Relaxed surfaces of AlV6Ge (P4/mmm)

Miller indices refer to the conventional cell with roughly a = 4.3 Å, c = 6.0 Å. A slab's termination, or an adsorbate's site, needn't be the most stable one. Unless it was free, the lattice is the bulk crystal's, which may come from another functional.

A (100) slab (3 Al, 3 Ge and 18 V atoms, net moment 1 μB), relaxed in r2SCAN with the first 8 atoms held:
24
Lattice="4.2847 0 0 0 6.0584 0 0 0 25.2718" pbc="T T F"
Al 0 0 11.565
V 2.142 1.524 11.565
V 0 3.029 11.565
V 2.142 4.535 11.565
V 2.142 0 13.707
V 0 1.524 13.707
Ge 2.142 3.029 13.707
V 0 4.535 13.707
Al 0 0.001 7.185
V 2.142 1.571 7.31
V 2.142 4.491 7.312
V 0 3.032 7.426
V 2.142 0.004 9.394
V 0 1.511 9.406
Ge 2.142 3.03 9.444
V 0 4.55 9.406
Al 0 6.056 15.841
V 2.142 1.525 15.872
V 0 3.015 15.864
V 2.142 4.532 15.86
V 0 1.515 17.945
V 0 4.497 17.921
V 2.142 5.968 17.908
Ge 2.142 3.049 18.128

A (001) slab (2 Al, 2 Ge and 12 V atoms, net moment 2.2 μB), relaxed in r2SCAN with the first 8 atoms held:
16
Lattice="4.2847 0 0 0 4.2847 0 0 0 25.1714" pbc="T T F"
Al 0 0 10.309
V 2.142 2.142 10.309
V 2.142 0 11.833
V 0 2.142 11.833
V 0 0 13.338
Ge 2.142 2.142 13.338
V 2.142 0 14.844
V 0 2.142 14.844
V 0 0 7.347
Ge 2.142 2.142 7.378
V 2.142 0 8.82
V 0 2.142 8.816
Al 0 0 16.357
V 2.142 2.142 16.407
V 2.142 0 17.876
V 0 2.142 17.874

A (112) slab (5 Al, 5 Ge and 30 V atoms, net moment 2.1 μB), relaxed in r2SCAN:
40
Lattice="6.0595 0 0 0 8.5686 0 0 0 23.1417" pbc="T T F"
Ge 6.021 0.004 7.18
Al 0.013 4.304 7.182
V 1.53 2.119 7.301
V 4.535 2.141 7.312
V 3.114 0.022 7.369
V 3.016 4.29 7.435
V 1.537 6.474 7.356
V 4.527 6.452 7.371
V 0.005 2.141 9.402
Al 3.025 2.147 9.431
V 1.504 4.288 9.418
V 4.557 4.29 9.41
V 0.007 6.431 9.418
V 1.502 8.566 9.404
V 4.535 8.561 9.426
Ge 3.019 6.418 9.469
V 1.496 2.149 11.564
V 4.546 2.148 11.568
V 3.023 4.283 11.571
Ge 6.054 4.283 11.571
V 1.496 6.416 11.578
V 4.546 6.417 11.574
V 3.021 8.567 11.571
Al 6.056 8.567 11.571
V 1.502 -0.001 13.738
V 4.535 0.004 13.716
V 0.007 2.134 13.724
Ge 3.019 2.148 13.673
V 1.504 4.278 13.724
V 4.557 4.276 13.731
V 0.005 6.424 13.74
Al 3.025 6.418 13.71
V 3.016 4.275 15.707
V 1.537 2.092 15.785
V 4.527 2.113 15.771
V 1.53 6.446 15.84
V 4.535 6.425 15.83
V 3.114 8.544 15.773
Al 0.013 4.261 15.96
Ge 6.021 8.562 15.961

A (111) slab (8 Al, 8 Ge and 48 V atoms, net moment 0.3 μB), relaxed in r2SCAN:
64
Lattice="6.0595 0 0 0 13.5475 0 0 0 25.3992" pbc="T T F"
Al 6.019 0.11 7.332
V 3.139 0.184 7.508
V 1.521 11.595 7.983
V 4.551 11.577 8.005
V 4.503 4.83 8.126
V 1.526 4.861 8.07
Ge 6.047 9.474 8.479
Ge 3 2.713 8.569
V 5.999 2.728 8.643
V 3.123 9.538 8.634
V 1.499 7.414 9.238
V 4.563 7.403 9.23
V 1.528 0.695 9.333
V 4.518 0.724 9.338
V 0.02 12.193 10.001
Al 3.036 12.211 10.006
Al 0.004 5.412 10.099
V 3.002 5.416 10.054
V 1.512 10.15 10.619
V 4.544 10.144 10.619
V 1.512 3.371 10.692
V 4.539 3.376 10.674
Ge 6.052 1.337 11.346
Ge 3.033 8.115 11.258
V 6.056 8.119 11.265
V 3.025 1.354 11.364
V 1.511 12.866 12.026
V 4.539 12.865 12.036
V 1.526 6.136 12.085
V 4.542 6.138 12.091
Al 3.03 4.079 12.729
V 6.056 4.068 12.721
Al 0.001 10.821 12.67
V 3.026 10.832 12.678
V 1.512 8.763 13.308
V 4.556 8.765 13.314
V 1.509 2.035 13.364
V 4.54 2.035 13.374
V 6.055 -0.001 14.035
Ge 3.022 0.016 14.053
Ge 0.003 6.785 14.141
V 3.027 6.781 14.134
V 1.509 11.525 14.725
V 4.542 11.529 14.708
V 1.515 4.756 14.78
V 4.542 4.751 14.78
Al 3.034 9.489 15.301
V 6.031 9.485 15.346
Al 0.006 2.69 15.393
V 3.049 2.707 15.399
V 1.488 0.63 16.061
V 4.558 0.658 16.066
V 1.533 7.498 16.169
V 4.528 7.486 16.162
V 0.093 5.363 16.765
V 2.969 12.173 16.756
Ge 6.03 12.188 16.831
Ge 3.018 5.427 16.92
V 4.556 10.039 17.329
V 1.473 10.07 17.273
V 1.521 3.323 17.394
V 4.551 3.306 17.416
V 0.109 1.169 17.891
Al 2.989 1.243 18.067

A (113) slab (7 Al, 7 Ge and 42 V atoms, net moment 2.1 μB), relaxed in r2SCAN with the first 20 atoms held:
56
Lattice="6.0595 0 0 3.0298 10.9233 0 0 0 25.9103" pbc="T T F"
V 4.545 9.657 11.053
V 7.574 9.657 11.053
Al 3.03 0.839 11.481
V 6.06 0.839 11.481
V 1.515 2.945 11.909
V 4.545 2.945 11.909
Ge 3.03 5.04 12.321
V 6.06 5.04 12.321
V 4.545 7.136 12.734
V 7.574 7.136 12.734
Al 3.03 9.241 13.161
V 6.06 9.241 13.161
V 1.515 0.424 13.589
V 4.545 0.424 13.589
V 3.03 2.519 14.002
Ge 6.06 2.519 14.002
V 1.515 4.615 14.414
V 4.545 4.615 14.414
V 3.03 6.72 14.842
Al 6.06 6.72 14.842
V 6.012 1.516 7.341
Ge 3.041 1.644 7.39
V 1.501 3.719 7.743
V 4.549 3.773 7.759
Al 2.997 5.927 8.007
V 6.08 5.841 8.248
V 4.569 8.025 8.615
V 7.542 8.045 8.633
Ge 3.049 10.117 8.883
V 6.047 10.237 8.895
V 4.569 1.249 9.43
V 1.487 1.279 9.426
V 3.018 3.365 9.785
Al 6.052 3.383 9.826
V 1.521 5.472 10.21
V 4.52 5.474 10.198
V 3.029 7.574 10.619
Ge 6.055 7.545 10.67
V 4.545 8.82 15.278
V 7.585 8.817 15.287
Ge 3.03 0.002 15.656
V 9.079 10.913 15.687
V 1.498 2.08 16.118
V 4.547 2.081 16.111
Al 3.024 4.176 16.446
V 6.067 4.192 16.51
V 4.531 6.27 16.992
V 7.585 6.277 16.98
V 5.982 8.414 17.309
Ge 3.053 8.392 17.496
V 4.531 10.533 17.697
V 7.568 10.529 17.711
V 3.045 1.814 18.05
Al 6.048 1.728 18.324
V 4.523 3.928 18.516
V 1.489 3.956 18.507

A (110) slab (4 Al, 4 Ge and 24 V atoms, net moment 3.9 μB), relaxed in r2SCAN with the first 16 atoms held:
32
Lattice="6.0584 0 0 0 6.0595 0 0 0 25.1641" pbc="T T F"
V 0 0 10.31
Ge 3.029 0 10.31
Al 0 3.03 10.31
V 3.029 3.03 10.31
V 1.524 1.515 11.825
V 4.535 1.515 11.825
V 1.524 4.545 11.825
V 4.535 4.545 11.825
Al 0 0 13.34
V 3.029 0 13.34
V 0 3.03 13.34
Ge 3.029 3.03 13.34
V 1.524 1.515 14.854
V 4.535 1.515 14.854
V 1.524 4.545 14.854
V 4.535 4.545 14.854
Al 0 0 7.321
V 3.029 0 7.345
V 0 3.03 7.386
Ge 3.029 3.03 7.396
V 1.514 1.501 8.815
V 4.546 1.502 8.813
V 1.512 4.557 8.813
V 4.544 4.559 8.815
Al 0 3.03 16.348
V 0 0 16.379
Ge 3.029 0 16.364
V 3.029 3.03 16.406
V 1.511 1.517 17.855
V 4.547 1.517 17.857
V 1.511 4.543 17.857
V 4.547 4.543 17.855

A (210) slab (6 Al, 6 Ge and 36 V atoms, net moment 0.2 μB), relaxed in r2SCAN with the first 16 atoms held:
48
Lattice="6.0584 0 0 0 9.5809 0 0 0 25.099" pbc="T T F"
Al 0 1.916 11.112
V 3.029 1.916 11.112
V 1.524 6.707 11.112
V 4.535 6.707 11.112
V 1.524 0 12.07
V 4.535 0 12.07
V 0 4.79 12.07
Ge 3.029 4.79 12.07
V 1.524 2.874 13.029
V 4.535 2.874 13.029
Al 0 7.665 13.029
V 3.029 7.665 13.029
V 0 0.958 13.987
Ge 3.029 0.958 13.987
V 1.524 5.749 13.987
V 4.535 5.749 13.987
Al 0.035 0.077 7.324
V 2.997 0.146 7.278
V 1.569 4.869 7.399
V 4.505 4.916 7.377
Ge 3.04 2.849 8.148
V 1.536 7.637 8.186
V 4.52 7.656 8.212
V 0.083 2.882 8.291
V 1.548 0.989 9.209
V 4.528 0.961 9.196
Al 0.005 5.761 9.248
V 3.058 5.759 9.223
V 1.526 3.814 10.145
V 4.538 3.821 10.143
V 0.019 8.621 10.136
Ge 3.021 8.617 10.149
Al 0.004 3.847 14.959
V 3.018 3.836 14.964
V 1.521 8.64 14.975
V 4.526 8.637 14.97
Ge 3.027 6.679 15.842
V 1.47 1.869 15.855
V 4.57 1.898 15.873
V 6.023 6.699 15.877
V 1.504 4.826 16.909
V 4.543 4.814 16.885
V 2.976 9.563 16.88
Al 6.03 9.579 16.977
Ge 2.996 2.825 17.669
V 1.493 7.539 17.692
V 4.551 7.472 17.745
V 0.042 2.78 17.757

A (102) slab (5 Al, 5 Ge and 30 V atoms, net moment 0.2 μB), relaxed in r2SCAN with the first 16 atoms held:
40
Lattice="4.2847 0 0 0 10.4947 0 0 0 25.7058" pbc="T T F"
V 2.142 0.878 11.005
Ge 2.142 3.497 10.998
V 2.142 6.115 10.99
V 2.142 8.744 10.998
V 0 1.747 12.235
V 0 4.366 12.227
Al 0 6.995 12.235
V 0 9.624 12.242
V 2.142 2.616 13.464
V 2.142 5.245 13.471
V 2.142 7.874 13.479
Ge 2.142 10.493 13.471
V 0 0.867 14.7
Al 0 3.496 14.708
V 0 6.125 14.716
V 0 8.743 14.708
V 0 0.79 7.342
Al 0 3.434 7.29
V 0 6.007 7.463
V 0 8.633 7.451
Ge 2.142 7.09 8.446
V 2.142 4.447 8.528
V 2.142 9.715 8.47
V 2.142 1.768 8.566
V 0 2.602 9.765
V 0 5.225 9.774
V 0 7.856 9.755
Al 0 10.48 9.782
V 2.142 4.421 15.891
Ge 2.142 7.02 15.91
V 2.142 9.628 15.949
V 2.142 1.766 15.965
V 0 2.591 17.209
V 0 5.183 17.162
V 0 7.764 17.218
Al 0 10.433 17.247
V 2.142 1.047 18.317
V 2.142 6.192 18.329
V 2.142 8.869 18.269
Ge 2.142 3.597 18.353

A (312) slab (9 Al, 9 Ge and 54 V atoms), relaxed in r2SCAN:
72
Lattice="8.5686 0 0 -0.0016 10.4947 0 0 0 24.4624" pbc="T T F"
V 8.566 4.326 7.344
Al 4.292 6.902 7.278
V 4.279 1.616 7.422
V 0.003 1.65 7.449
V 4.287 4.269 7.367
Ge 8.557 6.919 7.353
V 4.309 9.493 7.421
V 8.545 9.47 7.415
Ge 6.436 0.099 8.429
Al 2.136 0.061 8.463
V 2.15 2.726 8.462
V 6.418 2.732 8.493
V 2.141 5.283 8.537
V 6.43 5.303 8.549
V 2.138 7.9 8.489
V 6.422 7.94 8.486
V 4.296 0.87 9.746
V 0.004 8.725 9.745
V 4.276 8.729 9.745
V 8.558 0.862 9.753
Al 0.007 3.487 9.781
Ge 4.277 3.479 9.805
V 0.007 6.096 9.824
V 4.277 6.082 9.76
V 2.143 1.757 10.999
V 6.427 1.755 10.99
V 2.148 4.379 11.008
V 6.421 4.366 11.012
Ge 2.151 7.009 10.974
Al 6.417 7.009 10.973
V 2.133 9.627 11.004
V 6.432 9.637 10.986
Ge 0.001 0 12.232
Al 4.285 0 12.232
V 4.293 2.62 12.244
V 8.563 2.611 12.249
V 0 5.247 12.232
V 4.284 5.247 12.232
V 0.006 7.884 12.213
V 4.276 7.874 12.219
V 2.137 0.858 13.478
V 6.436 0.868 13.46
Al 2.152 3.486 13.49
Ge 6.418 3.485 13.489
V 2.148 6.129 13.451
V 6.421 6.116 13.455
V 2.141 8.74 13.473
V 6.426 8.738 13.464
V 8.562 4.399 14.639
V 4.293 1.766 14.719
V 8.565 1.77 14.718
V 4.292 4.413 14.703
Ge 4.292 7.016 14.658
Al 8.562 7.007 14.681
V 0.01 9.632 14.711
V 4.272 9.625 14.716
V 2.138 5.192 15.914
V 6.427 5.212 15.926
V 2.146 2.555 15.977
V 6.43 2.595 15.974
V 2.15 7.763 15.97
V 6.419 7.769 16
Ge 2.133 10.396 16.034
Al 6.432 10.434 16
V 0.024 1.026 17.048
V 4.26 1.002 17.042
V 8.566 8.844 17.014
V 4.29 8.878 17.04
Ge 0.012 3.577 17.11
V 0.002 6.169 17.119
V 4.281 6.226 17.096
Al 4.277 3.594 17.186

A (103) slab (12 Al, 12 Ge and 72 V atoms), relaxed in r2SCAN:
96
Lattice="8.5694 0 0 0 14.2103 0 0 0 25.5204" pbc="T T F"
V 2.149 8.224 7.548
V 8.567 0.9 7.582
V 8.544 3.721 7.772
V 4.306 3.767 7.835
V 2.146 10.925 7.867
V 6.427 10.921 7.858
Al 0.028 6.474 8.142
Al 4.267 6.476 8.146
Ge 2.082 13.559 8.171
Ge 6.479 13.551 8.17
V 2.159 1.931 8.638
V 6.411 1.928 8.641
V 4.309 9.113 8.681
V 8.548 9.12 8.674
V 2.149 4.542 9.083
V 6.41 4.53 9.101
V 4.31 11.7 9.093
V 8.555 11.738 9.062
V 4.286 0.069 9.465
V 6.432 7.184 9.527
V 2.144 7.113 9.569
V 8.567 0.01 9.676
Al 8.567 2.562 10.043
Al 4.286 2.592 10.095
Ge 2.146 9.641 10.065
Ge 6.426 9.699 10.106
V 4.289 5.174 10.446
V 8.565 5.153 10.428
V 2.138 12.237 10.456
V 6.434 12.268 10.467
V 2.175 0.655 10.928
V 6.395 0.659 10.933
V -0.001 7.763 10.91
V 4.287 7.771 10.919
V 2.129 3.227 11.421
V 6.438 3.232 11.427
V 0.018 10.332 11.404
V 4.269 10.355 11.386
Ge 2.139 5.817 11.802
Ge 6.429 5.819 11.798
Al 4.284 12.945 11.798
Al 0.003 12.907 11.879
V 0.001 1.296 12.336
V 4.283 1.293 12.339
V 2.133 8.374 12.312
V 6.439 8.37 12.314
V 0 3.873 12.755
V 4.284 3.872 12.763
V 2.143 10.977 12.763
V 6.428 10.978 12.756
V 4.285 6.448 13.182
V 8.567 6.452 13.179
V 2.154 13.586 13.204
V 6.418 13.581 13.205
Al 4.288 9.048 13.639
Ge 2.144 1.926 13.72
Ge 6.423 1.928 13.716
Al 8.568 9.01 13.72
V 2.154 4.513 14.091
V 6.414 4.518 14.097
V 4.302 11.623 14.115
V 8.554 11.6 14.132
V 2.11 7.086 14.585
V 6.46 7.09 14.59
V 0.002 14.184 14.599
V 4.284 14.193 14.608
V 0.004 2.571 15.072
V 4.28 2.592 15.09
V 2.149 9.687 15.051
V 6.422 9.718 15.062
Al 0.001 5.153 15.423
Ge 2.141 12.256 15.412
Al 4.282 5.184 15.475
Ge 6.43 12.315 15.453
V 4.282 7.735 15.842
V 6.429 0.632 15.949
V 2.147 0.56 15.991
V 0.001 7.676 16.053
V 2.126 3.215 16.417
V 6.434 3.202 16.435
V 0.025 10.256 16.425
V 4.27 10.217 16.456
V 0.024 12.842 16.837
V 4.263 12.835 16.844
V 2.126 5.816 16.877
V 6.443 5.814 16.881
Ge 2.194 8.404 17.348
Ge 6.367 8.396 17.347
Al 4.312 1.271 17.376
Al 8.551 1.268 17.372
V 0.021 3.978 17.683
V 4.259 4.024 17.746
V 2.142 11.035 17.66
V 6.431 11.03 17.651
V 4.282 6.845 17.936
V 6.433 13.731 17.97

A (113) slab (14 Al, 14 Ge and 84 V atoms, net moment 4.4 μB), relaxed in r2SCAN with the first 44 atoms held:
112
Lattice="6.0595 0 0 0 21.8466 0 0 0 26.3227" pbc="T T F"
V 1.515 9.657 11.053
V 4.545 9.657 11.053
V 1.515 20.58 11.053
V 4.545 20.58 11.053
V 0 0.839 11.481
Al 3.03 0.839 11.481
Al 0 11.762 11.481
V 3.03 11.762 11.481
V 1.515 2.945 11.909
V 4.545 2.945 11.909
V 1.515 13.868 11.909
V 4.545 13.868 11.909
V 0 5.04 12.321
Ge 3.03 5.04 12.321
Ge 0 15.964 12.321
V 3.03 15.964 12.321
V 1.515 7.136 12.734
V 4.545 7.136 12.734
V 1.515 18.059 12.734
V 4.545 18.059 12.734
V 0 9.241 13.161
Al 3.03 9.241 13.161
Al 0 20.165 13.161
V 3.03 20.165 13.161
V 1.515 0.424 13.589
V 4.545 0.424 13.589
V 1.515 11.347 13.589
V 4.545 11.347 13.589
Ge 0 2.519 14.002
V 3.03 2.519 14.002
V 0 13.442 14.002
Ge 3.03 13.442 14.002
V 1.515 4.615 14.414
V 4.545 4.615 14.414
V 1.515 15.538 14.414
V 4.545 15.538 14.414
Al 0 6.72 14.842
V 3.03 6.72 14.842
V 0 17.644 14.842
Al 3.03 17.644 14.842
V 1.515 8.826 15.27
V 4.545 8.826 15.27
V 1.515 19.749 15.27
V 4.545 19.749 15.27
V 5.975 1.478 7.346
Ge 3.059 1.622 7.383
V 1.491 3.675 7.736
V 4.561 3.746 7.75
V 1.53 14.584 7.814
V 4.567 14.552 7.816
Al 3.015 5.888 7.992
Al 0 16.784 8.008
V 6.011 5.812 8.207
V 3.01 16.696 8.276
V 1.512 8.006 8.634
V 4.541 7.991 8.631
V 1.533 18.894 8.604
V 4.532 18.912 8.624
Ge 3.018 10.119 8.847
Ge 0.023 21.009 8.878
V 3.029 21.122 8.899
V 0.061 10.089 9.013
V 1.525 12.231 9.333
V 4.537 12.224 9.348
V 4.571 1.227 9.432
V 1.488 1.262 9.414
V 3.016 3.348 9.778
Al 6.052 3.363 9.826
V 6.047 14.299 9.815
Al 3.035 14.319 9.879
V 1.529 5.461 10.199
V 4.535 5.464 10.201
V 1.506 16.408 10.214
V 4.56 16.412 10.211
V 3.027 7.567 10.629
V 0.004 18.499 10.628
Ge 0.002 7.547 10.668
Ge 3.028 18.479 10.669
Ge 3.028 0.004 15.654
Ge 0.002 10.936 15.654
V 3.027 10.916 15.693
V 0.004 21.831 15.695
V 1.506 2.075 16.109
V 4.56 2.07 16.112
V 1.529 13.021 16.124
V 4.535 13.018 16.122
Al 3.035 4.164 16.444
V 6.047 4.183 16.507
V 3.016 15.134 16.545
Al 6.052 15.12 16.497
V 1.488 17.221 16.908
V 4.571 17.256 16.89
V 1.525 6.252 16.989
V 4.537 6.258 16.975
V 0.061 8.394 17.309
V 3.029 19.207 17.423
Ge 0.023 19.32 17.444
Ge 3.018 8.363 17.476
V 1.512 10.477 17.689
V 4.541 10.492 17.692
V 1.533 21.435 17.719
V 4.532 21.418 17.698
V 3.01 1.787 18.047
V 6.011 12.671 18.115
Al 0 1.699 18.314
Al 3.015 12.595 18.33
V 1.53 3.899 18.509
V 4.567 3.931 18.507
V 4.561 14.737 18.573
V 1.491 14.808 18.587
Ge 3.059 16.86 18.94
V 5.975 17.005 18.976

A (001) slab (8 Al, 8 Ge and 48 V atoms), relaxed in r2SCAN:
64
Lattice="6.0595 0 0 0 12.119 0 0 0 26.6768" pbc="T T F"
Ge 3.029 0.045 7.447
Ge 0 2.984 7.447
V 0.001 0.282 7.454
V 3.029 2.748 7.454
V 1.563 4.62 8.744
V 4.496 4.62 8.744
V 1.467 10.529 8.744
V 4.593 10.529 8.744
V 1.515 7.574 8.792
V 4.545 7.574 8.792
V 1.515 1.515 8.869
V 4.545 1.515 8.868
V 0 3.08 10.314
Al 3.03 3.061 10.283
Al 0 6.069 10.326
V 3.03 6.106 10.294
V 0 9.042 10.294
Al 3.03 9.08 10.326
Al 0 12.088 10.283
V 3.03 12.069 10.314
V 1.515 1.515 11.803
V 4.545 1.515 11.803
V 1.53 4.569 11.837
V 4.53 4.569 11.837
V 1.5 10.58 11.837
V 4.56 10.58 11.837
V 1.515 7.574 11.869
V 4.545 7.574 11.87
V 0 0.002 13.323
Ge 3.03 0.001 13.298
Ge 0 3.029 13.298
V 3.03 3.028 13.323
V 0 6.061 13.353
Ge 3.03 6.061 13.379
Ge 0 9.088 13.379
V 3.03 9.087 13.353
V 1.515 1.515 14.807
V 4.545 1.515 14.807
V 1.5 4.521 14.84
V 4.56 4.521 14.84
V 1.53 10.628 14.84
V 4.53 10.628 14.84
V 1.515 7.574 14.874
V 4.545 7.574 14.874
Al 0 0.01 16.351
V 3.029 0.047 16.383
V 0 2.983 16.383
Al 3.03 3.02 16.351
Al 0 6.028 16.393
V 3.03 6.009 16.363
V 0 9.14 16.363
Al 3.03 9.12 16.393
V 1.515 7.574 17.809
V 4.545 7.574 17.808
V 1.515 1.515 17.885
V 4.545 1.515 17.885
V 1.467 4.469 17.932
V 4.593 4.469 17.933
V 1.563 10.68 17.932
V 4.496 10.68 17.933
Ge 3.03 6.105 19.23
V 6.059 6.341 19.223
V 3.031 8.807 19.223
Ge 0 9.044 19.23

A (110) slab (8 Al, 8 Ge and 48 V atoms, net moment 1.7 μB), relaxed in r2SCAN:
64
Lattice="6.0584 0 0 0 12.119 0 0 0 26.679" pbc="T T F"
Al 0.039 0.024 7.353
V 2.937 0.197 7.398
V 0.152 2.858 7.4
Ge 2.985 3.009 7.443
V 1.52 1.511 8.803
V 4.547 1.502 8.836
V 4.592 4.618 8.765
V 1.482 4.656 8.778
V 1.498 7.589 8.821
V 4.562 7.596 8.806
V 1.548 10.478 8.76
V 4.501 10.535 8.772
Al 0.02 3.048 10.268
V 3.045 3.092 10.301
V 0.001 6.109 10.321
Ge 3.044 6.078 10.314
V 3.029 9.028 10.307
Ge 2.994 12.101 10.263
V 6.042 12.052 10.312
Al 6.047 9.082 10.354
V 1.523 1.508 11.806
V 4.537 1.508 11.771
V 1.515 4.564 11.815
V 4.555 4.569 11.822
V 1.541 10.585 11.827
V 4.504 10.582 11.834
V 1.526 7.572 11.857
V 4.531 7.574 11.875
V 3.027 0.002 13.324
V 0 3.027 13.317
Ge 3.04 3.028 13.29
Al 6.05 12.115 13.305
Al 0.009 6.055 13.374
V 3.031 6.062 13.355
V 0 9.087 13.362
Ge 3.019 9.087 13.389
V 1.527 1.514 14.804
V 4.532 1.513 14.822
V 1.555 4.523 14.845
V 4.518 4.525 14.852
V 1.522 7.568 14.908
V 4.536 7.568 14.873
V 1.503 10.629 14.857
V 4.544 10.624 14.864
Al 0.011 3.022 16.325
Ge 3.015 0.018 16.365
V 6.057 0.05 16.358
V 3.029 2.968 16.372
V 0.017 5.993 16.367
Ge 3.064 6.041 16.416
Al 6.038 9.108 16.411
V 3.013 9.151 16.378
V 1.511 7.561 17.843
V 1.497 1.536 17.873
V 4.561 1.529 17.858
V 4.51 4.418 17.919
V 1.557 4.476 17.907
V 4.538 7.571 17.876
V 1.466 10.678 17.914
V 4.576 10.715 17.901
Ge 3.073 9.069 19.236
Al 6.02 6.084 19.326
V 3.121 6.257 19.281
V 5.906 8.918 19.279
